Relaxed structures: CaFI on WTeS

In the stack, the two sheets are strained by up to about 3% to share a cell.

The stack (Ca22F22I22S18Te18W18), relaxed in r2SCAN+rVV10:
120
Lattice="8.8883 0 0 3.6816 19.674 0 0 0 26.7635" pbc="T T F"
Te 6.981 0.364 7
Te 1.26 1.457 6.998
Te 4.428 2.55 6.998
Te 7.596 3.644 6.998
Te 1.875 4.737 6.999
Te 5.042 5.831 7
Te 8.21 6.924 7.001
Te 2.488 8.016 7.002
Te 5.656 9.108 7.003
Te 8.824 10.199 7.002
Te 3.103 11.292 6.999
Te 6.269 12.386 6.996
Te 9.436 13.481 6.995
Te 3.715 14.576 6.996
Te 6.883 15.669 7
Te 10.051 16.761 7.002
Te 4.33 17.852 7.003
Te 7.497 18.944 7.002
W 8.885 -0.001 8.896
W 3.163 1.092 8.894
W 6.331 2.188 8.893
W 9.499 3.281 8.894
W 3.78 4.371 8.894
W 6.949 5.463 8.894
W 1.227 6.557 8.897
W 4.393 7.65 8.899
W 7.559 8.743 8.901
W 10.727 9.837 8.9
W 5.007 10.93 8.896
W 8.175 12.02 8.89
W 2.454 13.114 8.887
W 5.62 14.209 8.89
W 8.786 15.303 8.894
W 11.954 16.395 8.899
W 6.234 17.487 8.901
W 9.4 18.58 8.899
S 6.981 0.372 10.368
S 1.257 1.461 10.363
S 4.424 2.55 10.368
S 7.596 3.643 10.374
S 1.881 4.737 10.372
S 5.049 5.827 10.369
S 8.213 6.919 10.372
S 2.488 8.015 10.378
S 5.655 9.11 10.381
S 8.823 10.203 10.38
S 3.106 11.3 10.374
S 6.275 12.393 10.36
S 9.44 13.479 10.353
S 3.715 14.567 10.361
S 6.882 15.661 10.375
S 10.051 16.758 10.382
S 4.331 17.853 10.381
S 7.498 18.95 10.376
I 2.103 1.061 13.939
I 5.667 2.854 13.932
I 9.223 4.642 13.928
I 3.899 6.432 13.932
I 7.471 8.222 13.93
I 2.148 10.005 13.929
I 5.711 11.789 13.942
I 3.965 15.38 13.942
I 7.531 17.162 13.93
I 11.099 18.944 13.935
I 9.282 13.585 13.952
Ca 4.754 0.169 15.579
Ca 8.32 1.959 15.578
Ca 3 3.747 15.579
Ca 6.567 5.536 15.578
Ca 10.133 7.325 15.577
Ca 4.811 9.113 15.578
Ca 8.378 10.9 15.579
Ca 3.057 12.689 15.58
Ca 6.623 14.479 15.58
Ca 10.19 16.268 15.579
Ca 4.869 18.055 15.579
F 0.309 0.17 16.849
F 6.537 1.064 16.848
F 3.878 1.959 16.849
F 1.216 2.853 16.846
F 7.443 3.748 16.847
F 4.783 4.641 16.848
F 2.121 5.534 16.847
F 8.35 6.43 16.847
F 5.688 7.324 16.848
F 3.028 8.219 16.849
F 9.255 9.113 16.849
F 6.595 10.007 16.849
F 3.933 10.901 16.849
F 10.162 11.795 16.849
F 7.5 12.689 16.848
F 4.839 13.585 16.847
F 11.068 14.479 16.849
F 8.406 15.373 16.848
F 5.747 16.267 16.849
F 11.973 17.161 16.85
F 9.313 18.055 16.85
F 6.652 18.95 16.849
Ca 2.093 1.064 18.105
Ca 5.66 2.853 18.105
Ca 9.227 4.641 18.105
Ca 3.905 6.43 18.105
Ca 7.472 8.219 18.105
Ca 2.151 10.007 18.106
Ca 5.717 11.796 18.104
Ca 9.284 13.584 18.104
Ca 3.962 15.372 18.105
Ca 7.529 17.161 18.105
Ca 11.096 18.949 18.105
I 4.754 0.17 19.767
I 8.321 1.958 19.767
I 2.999 3.747 19.767
I 6.566 5.536 19.767
I 10.133 7.324 19.767
I 4.811 9.112 19.767
I 8.378 10.901 19.767
I 3.056 12.69 19.767
I 6.624 14.478 19.767
I 10.19 16.267 19.767
I 4.869 18.056 19.767
